Relaxed structures: Ia-3 In2O3(100) on Pna21 MgSiN2(010)

1 cell of In2O3(100) on 4 of MgSiN2(010), with [010] along [001]; the film is strained by +3.7% and −2.0% in the plane and −0.7% along its normal. The learned potential PET-MAD placed the film on the substrate, for up to three pairs of terminations. DFT then relaxed up to 6 Å on each side of the interface, with the rest of the substrate held and the rest of the film rigid, and the same atoms of each slab alone.

The interface (64 In, 48 Mg, 96 N, 96 O and 48 Si atoms), relaxed in r2SCAN+rVV10:
352
Lattice="9.9478 0 0 0 10.5218 0 0 0 53.76" pbc="T T F"
N 2.893 2.103 6.535
N 7.867 2.103 6.535
N 2.893 7.364 6.535
N 7.867 7.364 6.535
Mg 4.916 2.171 6.692
Mg 9.89 2.171 6.692
Mg 4.916 7.432 6.692
Mg 9.89 7.432 6.692
N 0.722 0.272 6.931
N 5.696 0.272 6.931
N 0.722 5.533 6.931
N 5.696 5.533 6.931
Si 2.347 0.647 7.028
Si 7.321 0.647 7.028
Si 2.347 5.908 7.028
Si 7.321 5.908 7.028
N 3.202 4.99 8.159
N 8.176 4.99 8.159
N 3.202 10.251 8.159
N 8.176 10.251 8.159
Mg 2.475 3.116 8.269
Mg 7.449 3.116 8.269
Si 4.932 4.886 8.331
Si 9.906 4.886 8.331
Mg 2.475 8.377 8.269
Mg 7.449 8.377 8.269
Si 4.932 10.147 8.331
Si 9.906 10.147 8.331
N 0.377 3.203 8.512
N 5.351 3.203 8.512
N 0.377 8.464 8.512
N 5.351 8.464 8.512
N 0.383 0.575 9.751
N 5.356 0.575 9.751
N 0.383 5.836 9.751
N 5.356 5.836 9.751
Si 4.906 2.266 9.929
Si 9.88 2.266 9.929
Si 4.906 7.527 9.929
Si 9.88 7.527 9.929
Mg 2.491 0.452 9.993
Mg 7.465 0.452 9.993
Mg 2.491 5.713 9.993
Mg 7.465 5.713 9.993
N 3.179 2.385 10.122
N 8.153 2.385 10.122
N 3.179 7.646 10.122
N 8.153 7.646 10.122
N 0.697 2.888 11.356
N 5.67 2.888 11.356
N 0.697 8.149 11.356
N 5.67 8.149 11.356
Mg 4.971 4.82 11.534
Mg 9.945 4.82 11.534
Mg 4.971 10.081 11.534
Mg 9.945 10.081 11.534
Si 2.422 3 11.551
Si 7.396 3 11.551
Si 2.422 8.261 11.551
Si 7.396 8.261 11.551
N 2.87 4.688 11.744
N 7.843 4.688 11.744
N 2.87 9.949 11.744
N 7.843 9.949 11.744
N 2.87 2.057 12.964
N 7.843 2.057 12.964
N 2.87 7.318 12.964
N 7.843 7.318 12.964
Si 2.422 0.37 13.156
Si 7.396 0.37 13.156
Mg 4.971 2.189 13.173
Mg 9.945 2.189 13.173
Si 2.422 5.631 13.156
Si 7.396 5.631 13.156
Mg 4.971 7.45 13.173
Mg 9.945 7.45 13.173
N 0.694 0.257 13.349
N 5.667 0.257 13.349
N 0.694 5.518 13.349
N 5.667 5.518 13.349
N 3.181 5.004 14.581
N 8.154 5.004 14.581
N 3.181 10.265 14.581
N 8.154 10.265 14.581
Mg 2.485 3.072 14.757
Mg 7.458 3.072 14.757
Si 4.909 4.891 14.774
Si 9.883 4.891 14.774
Mg 2.485 8.333 14.757
Mg 7.458 8.333 14.757
Si 4.909 10.152 14.774
Si 9.883 10.152 14.774
N 0.383 3.204 14.966
N 5.357 3.204 14.966
N 0.383 8.464 14.966
N 5.357 8.464 14.966
N 0.383 0.573 16.186
N 5.357 0.573 16.186
N 0.383 5.834 16.186
N 5.357 5.834 16.186
Mg 2.485 0.441 16.396
Mg 7.458 0.441 16.396
Si 4.909 2.261 16.379
Si 9.883 2.261 16.379
Mg 2.485 5.702 16.396
Mg 7.458 5.702 16.396
Si 4.909 7.522 16.379
Si 9.883 7.522 16.379
N 3.181 2.373 16.571
N 8.154 2.373 16.571
N 3.181 7.634 16.571
N 8.154 7.634 16.571
N 0.694 2.888 17.804
N 5.667 2.888 17.804
N 0.694 8.148 17.804
N 5.667 8.148 17.804
Si 2.422 3 17.996
Si 7.396 3 17.996
Mg 4.971 4.82 17.979
Mg 9.945 4.82 17.979
Si 2.422 8.261 17.996
Si 7.396 8.261 17.996
Mg 4.971 10.081 17.979
Mg 9.945 10.081 17.979
N 2.87 4.688 18.189
N 7.843 4.688 18.189
N 2.87 9.949 18.189
N 7.843 9.949 18.189
N 2.87 2.057 19.409
N 7.843 2.057 19.409
N 2.87 7.318 19.409
N 7.843 7.318 19.409
Si 2.425 0.363 19.614
Si 7.401 0.365 19.609
Mg 0.002 2.168 19.627
Mg 4.982 2.17 19.629
Si 2.415 5.635 19.602
Si 7.391 5.63 19.6
Mg 0.007 7.462 19.637
Mg 4.972 7.469 19.635
N 0.696 0.223 19.814
N 5.676 0.224 19.779
N 0.687 5.525 19.797
N 5.662 5.544 19.799
N 3.161 5.041 21.038
N 8.156 5 21.012
N 3.188 10.267 21.033
N 8.162 10.255 21.042
Mg 2.525 3.085 21.146
Mg 7.424 8.353 21.141
Mg 7.41 3.09 21.182
Si 4.894 4.923 21.234
Si 9.879 4.863 21.212
Mg 2.524 8.349 21.186
Si 4.921 10.194 21.252
Si 9.89 10.159 21.27
N 0.434 3.199 21.407
N 5.321 3.244 21.386
N 0.428 8.455 21.508
N 5.348 8.484 21.476
N 0.393 0.597 22.643
N 5.374 0.656 22.559
N 0.37 5.764 22.65
N 5.308 5.861 22.65
Si 9.864 2.248 22.784
Si 4.965 2.292 22.848
Mg 7.388 5.685 22.825
Si 9.851 7.418 22.811
Mg 2.584 0.463 22.908
Mg 7.401 0.532 22.869
Mg 2.505 5.744 22.865
Si 4.923 7.533 22.889
N 3.196 2.378 22.973
N 8.169 2.418 22.953
N 8.137 7.59 22.953
N 3.186 7.644 23.088
Si 2.365 3.228 24.107
Si 2.241 8.531 24.146
Si 7.275 8.492 24.074
N 5.688 2.961 24.213
N 0.709 2.909 24.261
Si 7.368 3.15 24.341
N 0.661 7.834 24.349
N 5.713 8.032 24.355
N 7.972 9.91 24.542
N 2.999 4.684 24.58
N 7.691 4.794 24.582
Mg 9.714 4.889 24.568
N 2.276 10.055 24.641
Mg 0.176 10.169 24.587
Mg 5.315 4.952 24.683
O 8.018 2.256 25.598
In 9.926 2.513 26.349
Mg 5.148 8.119 26.318
In 7.461 0.307 26.389
In 0.091 7.787 26.357
In 2.622 5.305 26.498
O 0.483 4.545 26.628
O 4.679 6.185 26.659
O 9.653 9.76 26.705
O 5.912 1.435 27.314
O 1.455 1.51 27.348
O 3.826 9.147 27.316
O 8.627 6.725 27.354
O 6.538 9.145 27.464
O 1.563 6.816 27.57
O 8.693 1.45 27.906
O 3.502 4.039 27.872
In 9.884 5.399 28.527
In 4.982 10.498 28.473
In 0.208 0.143 28.559
In 4.929 5.348 28.599
In 7.097 2.511 28.667
In 2.867 8.038 28.701
In 7.727 7.998 28.722
In 2.315 2.672 28.789
O 8.593 3.893 29.454
O 3.757 1.417 29.583
O 6.251 6.744 29.555
O 1.327 9.143 29.561
O 5.91 3.909 29.861
O 1.334 4.329 29.876
O 3.549 6.391 29.912
O 8.616 9.53 29.887
O 6.395 1.012 30.016
O 1.047 1.451 30.144
O 9.008 6.687 30.081
O 4.096 9.201 30.104
In 2.555 0.032 30.824
In 7.476 5.286 30.765
In 5.017 2.287 31.127
In 9.945 3.032 31.094
In 0.031 8.286 31.125
In 4.992 7.597 31.162
In 2.492 5.3 31.446
In 7.519 0.024 31.465
O 9.05 1.425 32.216
O 4.074 3.906 32.217
O 0.982 6.69 32.216
O 5.952 9.169 32.216
O 3.593 1.08 32.299
O 8.573 4.259 32.296
O 6.43 6.336 32.298
O 1.459 9.515 32.297
O 6.323 1.484 32.695
O 1.343 3.848 32.694
O 3.711 6.745 32.696
O 8.68 9.111 32.695
In 0.041 0.037 33.634
In 5.014 0.036 33.634
In 2.863 2.671 33.636
In 7.838 2.671 33.634
In 0.039 5.298 33.633
In 5.014 5.297 33.635
In 2.189 7.925 33.634
In 7.165 7.923 33.635
O 1.347 1.484 34.575
O 6.317 3.85 34.575
O 8.686 6.746 34.575
O 3.705 9.109 34.574
O 8.569 1.081 34.97
O 3.597 4.259 34.972
O 1.454 6.334 34.972
O 6.434 9.517 34.969
O 4.078 1.424 35.053
O 9.046 3.907 35.053
O 5.953 6.689 35.053
O 0.978 9.17 35.052
In 2.527 0.037 35.809
In 7.5 5.299 35.812
In 0.042 2.321 36.154
In 5.01 3.014 36.156
In 0.044 7.581 36.157
In 5.01 8.275 36.152
In 7.501 0.036 36.497
In 2.527 5.298 36.5
O 1.456 1.075 37.338
O 5.955 1.429 37.256
O 0.978 3.908 37.257
O 6.433 4.254 37.338
O 8.567 6.341 37.339
O 4.076 6.686 37.256
O 9.048 9.167 37.257
O 3.599 9.52 37.336
O 8.685 1.485 37.736
O 3.706 3.85 37.736
O 1.349 6.745 37.735
O 6.316 9.109 37.734
In 0.04 0.037 38.675
In 5.013 0.037 38.674
In 2.191 2.663 38.675
In 7.163 2.664 38.674
In 0.04 5.297 38.674
In 5.014 5.298 38.674
In 2.864 7.932 38.674
In 7.837 7.932 38.676
O 3.712 1.485 39.615
O 8.679 3.848 39.614
O 6.321 6.745 39.615
O 1.343 9.11 39.616
O 6.428 1.073 40.012
O 1.46 4.256 40.01
O 3.595 6.342 40.01
O 8.571 9.52 40.012
O 0.979 1.429 40.093
O 5.952 3.909 40.092
O 9.052 6.685 40.094
O 4.072 9.168 40.093
In 2.565 0.028 40.85
In 7.484 5.318 40.854
In 0.091 8.238 41.145
In 5.024 2.322 41.193
In 0.03 3.044 41.157
In 4.987 7.569 41.223
In 7.506 0.005 41.512
In 2.428 5.372 41.526
O 3.968 3.91 42.156
O 8.584 4.285 42.299
O 0.872 6.668 42.311
O 6.012 9.139 42.277
O 9.064 1.389 42.382
O 6.37 6.331 42.438
O 1.561 9.439 42.359
O 3.663 1.046 42.472
O 1.259 3.884 42.704
O 8.769 9.1 42.742
O 6.389 1.421 42.787
O 3.666 6.771 42.806
In 2.729 2.717 43.551
In 7.873 2.764 43.563
In 7.394 7.82 43.625
In 0.186 10.519 43.577
In 4.822 5.194 43.691
In 5.153 10.506 43.747
In 1.976 7.786 43.85
In 0.063 5.209 43.976
O 6.222 3.747 44.361
O 1.364 1.483 44.511
O 3.637 9.047 44.651
O 8.378 6.421 44.776
O 3.546 3.929 44.985
O 1.587 6.162 44.996
O 6.478 9.234 44.982
O 8.993 3.664 45.074
O 0.933 9.324 45.17
In 2.481 0.1 45.525
O 4.338 1.032 45.575
O 5.505 6.086 45.579
In 5.036 7.967 45.634
In 7.416 4.891 45.841
In 5.026 2.989 46.032
O 6.425 3.748 47.237

The strained slab of Ia-3 In2O3(100) alone (64 In and 96 O atoms), relaxed in r2SCAN+rVV10:
160
Lattice="9.9478 0 0 0 10.5218 0 0 0 35.84" pbc="T T F"
O 8.555 1.583 6.85
In 0.007 2.342 8.055
In 7.59 0.417 8.245
In 0.046 7.872 8.426
O 0.712 4.285 8.515
In 2.572 5.22 8.531
O 9.49 9.742 8.508
O 4.124 6.513 8.902
O 6.008 1.644 9.007
O 1.489 1.401 9.089
O 8.547 6.627 9.104
O 3.452 9.674 9.089
O 6.624 9.412 9.305
O 1.423 6.785 9.425
O 3.664 3.855 9.588
O 8.768 1.558 9.719
In 4.971 0.1 10.08
In 3.087 8.05 10.219
In 9.86 5.343 10.334
In 0.243 0.119 10.377
In 2.319 2.599 10.524
In 7.119 2.551 10.514
In 4.869 5.323 10.49
In 7.617 8.022 10.452
O 8.609 3.897 11.275
O 6.24 6.735 11.33
O 1.389 9.059 11.273
O 3.792 1.432 11.371
O 1.377 4.277 11.614
O 8.639 9.512 11.638
O 5.93 3.93 11.703
O 3.503 6.392 11.723
O 6.419 1.032 11.778
O 8.993 6.695 11.814
O 4.184 9.165 11.783
O 1.083 1.406 11.925
In 2.629 10.463 12.542
In 7.494 5.307 12.558
In 0.071 8.27 12.848
In 5.022 2.269 12.912
In 0.028 2.993 12.876
In 4.966 7.594 12.929
In 2.489 5.286 13.219
In 7.52 10.518 13.217
O 9.052 1.405 13.982
O 4.076 3.886 13.984
O 0.984 6.669 13.982
O 5.954 9.149 13.983
O 3.595 1.06 14.066
O 8.575 4.239 14.062
O 6.432 6.316 14.064
O 1.461 9.495 14.064
O 6.325 1.464 14.462
O 1.345 3.828 14.46
O 3.713 6.725 14.462
O 8.682 9.09 14.462
In 0.043 0.017 15.401
In 5.016 0.016 15.401
In 2.865 2.651 15.402
In 7.84 2.651 15.401
In 0.042 5.277 15.4
In 5.016 5.277 15.401
In 2.191 7.904 15.4
In 7.167 7.903 15.401
O 1.35 1.464 16.341
O 6.32 3.829 16.342
O 8.688 6.726 16.341
O 3.707 9.089 16.34
O 8.571 1.06 16.736
O 3.599 4.239 16.738
O 1.457 6.314 16.738
O 6.437 9.496 16.736
O 4.08 1.404 16.82
O 9.048 3.886 16.819
O 5.956 6.669 16.819
O 0.98 9.15 16.819
In 2.529 0.016 17.576
In 7.502 5.279 17.578
In 0.045 2.3 17.92
In 5.012 2.993 17.922
In 0.046 7.561 17.923
In 5.013 8.255 17.919
In 7.503 0.016 18.264
In 2.53 5.278 18.267
O 5.958 1.409 19.023
O 0.98 3.888 19.023
O 4.078 6.665 19.022
O 9.05 9.147 19.024
O 1.458 1.055 19.104
O 6.435 4.234 19.104
O 8.569 6.321 19.106
O 3.601 9.5 19.102
O 8.687 1.464 19.502
O 3.708 3.829 19.502
O 1.351 6.725 19.502
O 6.319 9.089 19.5
In 0.042 0.016 20.441
In 5.016 0.016 20.44
In 2.193 2.642 20.441
In 7.165 2.643 20.44
In 0.042 5.277 20.441
In 5.017 5.277 20.441
In 2.866 7.911 20.441
In 7.839 7.912 20.442
O 3.714 1.465 21.381
O 8.681 3.828 21.38
O 6.324 6.725 21.381
O 1.346 9.09 21.382
O 6.431 1.053 21.778
O 1.463 4.235 21.776
O 3.597 6.321 21.776
O 8.573 9.5 21.778
O 0.982 1.408 21.86
O 5.954 3.889 21.859
O 9.054 6.665 21.86
O 4.074 9.147 21.859
In 2.568 0.008 22.617
In 7.486 5.298 22.62
In 0.032 3.023 22.924
In 0.094 8.217 22.911
In 5.027 2.302 22.959
In 4.989 7.548 22.99
In 2.43 5.351 23.293
In 7.508 10.506 23.279
O 3.97 3.89 23.922
O 6.014 9.119 24.043
O 9.066 1.369 24.148
O 8.586 4.264 24.065
O 0.874 6.648 24.078
O 1.563 9.418 24.125
O 3.665 1.026 24.239
O 6.372 6.31 24.204
O 1.261 3.864 24.47
O 8.771 9.08 24.508
O 6.391 1.401 24.553
O 3.669 6.75 24.573
In 2.731 2.697 25.317
In 7.875 2.744 25.33
In 0.189 10.498 25.344
In 7.397 7.8 25.392
In 4.824 5.173 25.457
In 5.156 10.486 25.513
In 1.978 7.766 25.616
In 0.066 5.189 25.742
O 6.224 3.727 26.128
O 1.367 1.463 26.278
O 3.639 9.027 26.418
O 8.38 6.401 26.543
O 6.48 9.214 26.748
O 8.995 3.644 26.841
O 3.549 3.909 26.752
O 1.589 6.142 26.763
O 0.935 9.303 26.937
In 2.483 0.079 27.291
O 4.341 1.011 27.341
O 5.507 6.065 27.345
In 5.038 7.946 27.4
In 7.418 4.87 27.607
In 5.029 2.969 27.798
O 6.427 3.727 29.004

The interface (64 In, 48 Mg, 96 N, 96 O and 48 Si atoms), relaxed in r2SCAN+rVV10:
352
Lattice="9.9478 0 0 0 10.5218 0 0 0 53.76" pbc="T T F"
N 2.893 2.103 6.555
N 7.867 2.103 6.555
N 2.893 7.364 6.555
N 7.867 7.364 6.555
Mg 4.916 2.171 6.712
Mg 9.89 2.171 6.712
Mg 4.916 7.432 6.712
Mg 9.89 7.432 6.712
N 0.722 0.272 6.951
N 5.696 0.272 6.951
Si 2.347 0.647 7.048
Si 7.321 0.647 7.048
N 0.722 5.533 6.951
N 5.696 5.533 6.951
Si 2.347 5.908 7.048
Si 7.321 5.908 7.048
N 3.202 4.99 8.179
N 8.176 4.99 8.179
N 3.202 10.251 8.179
N 8.176 10.251 8.179
Mg 2.475 3.116 8.289
Mg 7.449 3.116 8.289
Mg 2.475 8.377 8.289
Mg 7.449 8.377 8.289
Si 4.932 4.886 8.35
Si 9.906 4.886 8.35
Si 4.932 10.147 8.35
Si 9.906 10.147 8.35
N 0.377 3.203 8.532
N 5.351 3.203 8.532
N 0.377 8.464 8.532
N 5.351 8.464 8.532
N 0.383 0.575 9.771
N 5.356 0.575 9.771
N 0.383 5.836 9.771
N 5.356 5.836 9.771
Si 4.906 2.266 9.949
Si 9.88 2.266 9.949
Si 4.906 7.527 9.949
Si 9.88 7.527 9.949
Mg 2.491 0.452 10.013
Mg 7.465 0.452 10.013
Mg 2.491 5.713 10.013
Mg 7.465 5.713 10.013
N 3.179 2.385 10.142
N 8.153 2.385 10.142
N 3.179 7.646 10.142
N 8.153 7.646 10.142
N 0.697 2.888 11.376
N 5.67 2.888 11.376
N 0.697 8.149 11.376
N 5.67 8.149 11.376
Si 2.422 3 11.571
Si 7.396 3 11.571
Mg 4.971 4.82 11.554
Mg 9.945 4.82 11.554
Si 2.422 8.261 11.571
Si 7.396 8.261 11.571
Mg 4.971 10.081 11.554
Mg 9.945 10.081 11.554
N 2.87 4.688 11.764
N 7.843 4.688 11.764
N 2.87 9.949 11.764
N 7.843 9.949 11.764
N 2.87 2.057 12.984
N 7.843 2.057 12.984
N 2.87 7.318 12.984
N 7.843 7.318 12.984
Si 2.422 0.37 13.176
Si 7.396 0.37 13.176
Mg 4.971 2.189 13.193
Mg 9.945 2.189 13.193
Si 2.422 5.631 13.176
Si 7.396 5.631 13.176
Mg 4.971 7.45 13.193
Mg 9.945 7.45 13.193
N 0.694 0.257 13.369
N 5.667 0.257 13.369
N 0.694 5.518 13.369
N 5.667 5.518 13.369
N 3.181 5.004 14.601
N 8.154 5.004 14.601
N 3.181 10.265 14.601
N 8.154 10.265 14.601
Mg 2.485 3.072 14.777
Mg 7.458 3.072 14.777
Si 4.909 4.891 14.793
Si 9.883 4.891 14.793
Mg 2.485 8.333 14.777
Mg 7.458 8.333 14.777
Si 4.909 10.152 14.793
Si 9.883 10.152 14.793
N 0.383 3.204 14.986
N 5.357 3.204 14.986
N 0.383 8.464 14.986
N 5.357 8.464 14.986
N 0.383 0.573 16.206
N 5.357 0.573 16.206
N 0.383 5.834 16.206
N 5.357 5.834 16.206
Mg 2.485 0.441 16.416
Mg 7.458 0.441 16.416
Si 4.909 2.261 16.399
Si 9.883 2.261 16.399
Mg 2.485 5.702 16.416
Mg 7.458 5.702 16.416
Si 4.909 7.522 16.399
Si 9.883 7.522 16.399
N 3.181 2.373 16.591
N 8.154 2.373 16.591
N 3.181 7.634 16.591
N 8.154 7.634 16.591
N 0.694 2.888 17.824
N 5.667 2.888 17.824
N 0.694 8.148 17.824
N 5.667 8.148 17.824
Si 2.422 3 18.016
Si 7.396 3 18.016
Mg 4.971 4.82 17.999
Mg 9.945 4.82 17.999
Si 2.422 8.261 18.016
Si 7.396 8.261 18.016
Mg 4.971 10.081 17.999
Mg 9.945 10.081 17.999
N 2.87 4.688 18.209
N 7.843 4.688 18.209
N 2.87 9.949 18.209
N 7.843 9.949 18.209
N 2.87 2.057 19.429
N 7.843 2.057 19.429
N 2.87 7.318 19.429
N 7.843 7.318 19.429
Si 2.416 0.372 19.623
Si 7.396 0.374 19.622
Mg 0.018 2.215 19.645
Si 7.387 5.623 19.622
Mg 0.012 7.446 19.636
Mg 4.953 7.425 19.628
Mg 4.963 2.199 19.652
Si 2.437 5.62 19.651
N 0.688 0.286 19.808
N 5.667 0.252 19.842
N 0.706 5.516 19.777
N 5.66 5.498 19.834
N 8.162 4.976 21.009
N 3.18 5.039 21.115
Mg 7.397 8.358 21.135
N 3.164 10.249 21.052
N 8.155 10.276 21.051
Mg 7.456 3.089 21.17
Si 9.897 4.916 21.207
Mg 2.517 8.265 21.204
Si 9.894 10.2 21.247
Mg 2.52 3.108 21.278
Si 4.904 4.918 21.301
Si 4.888 10.147 21.266
N 0.417 3.237 21.422
N 5.294 8.447 21.439
N 0.413 8.521 21.395
N 5.352 3.201 21.497
N 0.28 5.92 22.544
N 5.348 0.535 22.701
N 0.395 0.626 22.658
N 5.49 5.873 22.662
Si 9.867 7.559 22.748
Mg 2.47 0.472 22.846
Mg 7.453 0.519 22.825
Si 4.89 2.21 22.872
Si 0.025 2.328 22.858
Mg 7.705 5.72 22.876
Si 4.917 7.494 22.869
N 8.211 2.371 23.009
N 8.137 7.688 22.96
N 3.194 2.308 23.126
N 3.168 7.475 23.101
Mg 2.167 5.6 23.371
Si 7.34 3.242 24.129
N 0.639 8.319 24.142
Si 2.32 8.526 24.081
Si 7.251 8.555 24.061
N 5.733 2.787 24.306
N 0.753 2.925 24.282
N 5.642 8.261 24.261
Mg 5.347 4.99 24.501
N 7.956 9.991 24.53
Si 2.44 2.932 24.575
N 2.757 9.99 24.632
Mg 0.224 10.3 24.644
N 7.735 4.725 24.673
Mg 4.777 10.168 24.72
N 3.36 4.421 24.807
O 1.03 5.913 25.197
Mg 9.737 4.398 25.346
O 2.716 2.098 26.032
In 0.143 7.555 26.12
In 4.712 2.749 26.268
In 7.527 0.022 26.45
O 5.4 0.707 26.507
In 2.567 5.39 26.515
O 9.758 9.632 26.663
O 6.224 3.876 27.216
O 0.743 4.003 27.167
O 8.644 6.577 27.243
O 4.135 6.733 27.204
O 8.506 1.379 27.653
O 3.621 3.969 27.823
O 1.386 6.847 27.768
O 6.614 9.234 27.776
In 2.052 2.736 28.272
In 5.171 0.026 28.534
In 9.924 0.006 28.524
In 5.098 5.286 28.486
In 7.29 2.769 28.587
In 0.041 5.38 28.58
In 2.982 7.813 28.61
In 7.807 7.834 28.638
O 3.717 1.434 29.326
O 1.453 9.169 29.437
O 8.73 3.901 29.526
O 6.336 6.686 29.523
O 0.992 1.456 29.683
O 6.472 1.128 29.835
O 4.169 9.166 29.806
O 1.474 4.256 29.884
O 8.646 9.487 29.867
O 6.016 3.923 30.007
O 3.68 6.329 29.951
O 9.062 6.693 30.054
In 2.582 0.073 30.625
In 7.532 5.28 30.75
In 5.027 2.341 30.996
In 0.11 3.035 31.018
In 0.127 8.278 31.044
In 5.071 7.569 31.062
In 7.556 0.053 31.379
In 2.577 5.276 31.378
O 9.111 1.438 32.133
O 4.14 3.918 32.133
O 1.042 6.695 32.133
O 6.018 9.177 32.134
O 3.662 1.085 32.215
O 8.633 4.264 32.214
O 6.499 6.351 32.216
O 1.519 9.53 32.213
O 6.381 1.494 32.612
O 1.412 3.859 32.612
O 3.77 6.755 32.612
O 8.749 9.119 32.611
In 0.105 0.046 33.55
In 5.078 0.046 33.552
In 2.927 2.672 33.552
In 7.903 2.673 33.551
In 0.104 5.307 33.551
In 5.078 5.307 33.551
In 2.254 7.941 33.551
In 7.229 7.942 33.552
O 1.406 1.495 34.492
O 6.387 3.858 34.491
O 8.745 6.755 34.492
O 3.775 9.12 34.492
O 8.637 1.083 34.889
O 3.658 4.265 34.886
O 1.523 6.351 34.887
O 6.495 9.53 34.889
O 4.139 1.438 34.97
O 9.114 3.919 34.969
O 6.014 6.695 34.97
O 1.046 9.177 34.97
In 2.592 0.048 35.728
In 7.565 5.307 35.726
In 0.101 2.33 36.074
In 5.082 3.024 36.069
In 0.102 7.591 36.071
In 5.082 8.284 36.072
In 7.564 0.047 36.417
In 2.591 5.307 36.414
O 6.016 1.435 37.173
O 1.044 3.916 37.174
O 4.137 6.699 37.173
O 9.114 9.179 37.173
O 1.525 1.09 37.256
O 6.493 4.269 37.253
O 8.636 6.346 37.255
O 3.659 9.525 37.255
O 8.743 1.494 37.652
O 3.776 3.858 37.651
O 1.407 6.755 37.653
O 6.386 9.12 37.653
In 0.104 0.046 38.592
In 5.077 0.047 38.591
In 2.256 2.681 38.593
In 7.228 2.681 38.592
In 0.104 5.307 38.592
In 5.079 5.307 38.591
In 2.929 7.934 38.591
In 7.901 7.933 38.592
O 3.771 1.494 39.532
O 8.749 3.859 39.533
O 6.38 6.756 39.532
O 1.413 9.119 39.531
O 6.497 1.09 39.927
O 1.521 4.269 39.929
O 3.664 6.344 39.929
O 8.632 9.526 39.927
O 1.041 1.434 40.01
O 6.02 3.916 40.01
O 9.113 6.699 40.01
O 4.14 9.18 40.009
In 2.591 0.047 40.729
In 7.566 5.308 40.748
In 5.086 2.312 41.101
In 0.101 2.984 41.121
In 5.082 7.63 41.121
In 0.098 8.303 41.1
In 7.566 0.047 41.427
In 2.591 5.308 41.482
O 3.719 1.041 42.189
O 9.07 1.421 42.167
O 6.063 9.194 42.164
O 1.465 9.574 42.189
O 8.589 4.208 42.314
O 6.544 6.406 42.316
O 4.135 3.879 42.385
O 1.053 6.736 42.388
O 6.355 1.48 42.654
O 1.437 3.929 42.729
O 3.749 6.686 42.728
O 8.779 9.134 42.654
In 2.957 2.458 43.566
In 7.831 2.574 43.629
In 0.006 5.27 43.55
In 5.177 5.343 43.552
In 7.304 8.04 43.627
In 2.229 8.159 43.566
In 0.042 0.024 43.708
In 5.144 0.068 43.705
O 1.294 1.594 44.322
O 3.89 9.024 44.326
O 6.421 3.926 44.472
O 8.712 6.686 44.475
O 8.587 1.198 44.969
O 4.032 1.346 44.987
O 1.159 9.271 44.988
O 6.548 9.415 44.965
O 9.286 4.077 45.33
O 5.841 6.53 45.339
In 7.565 5.306 45.477
In 2.597 0.048 46.017
In 0.144 2.191 45.996
In 5.047 8.422 45.996
O 1.438 1.321 47.2
O 3.752 9.293 47.2
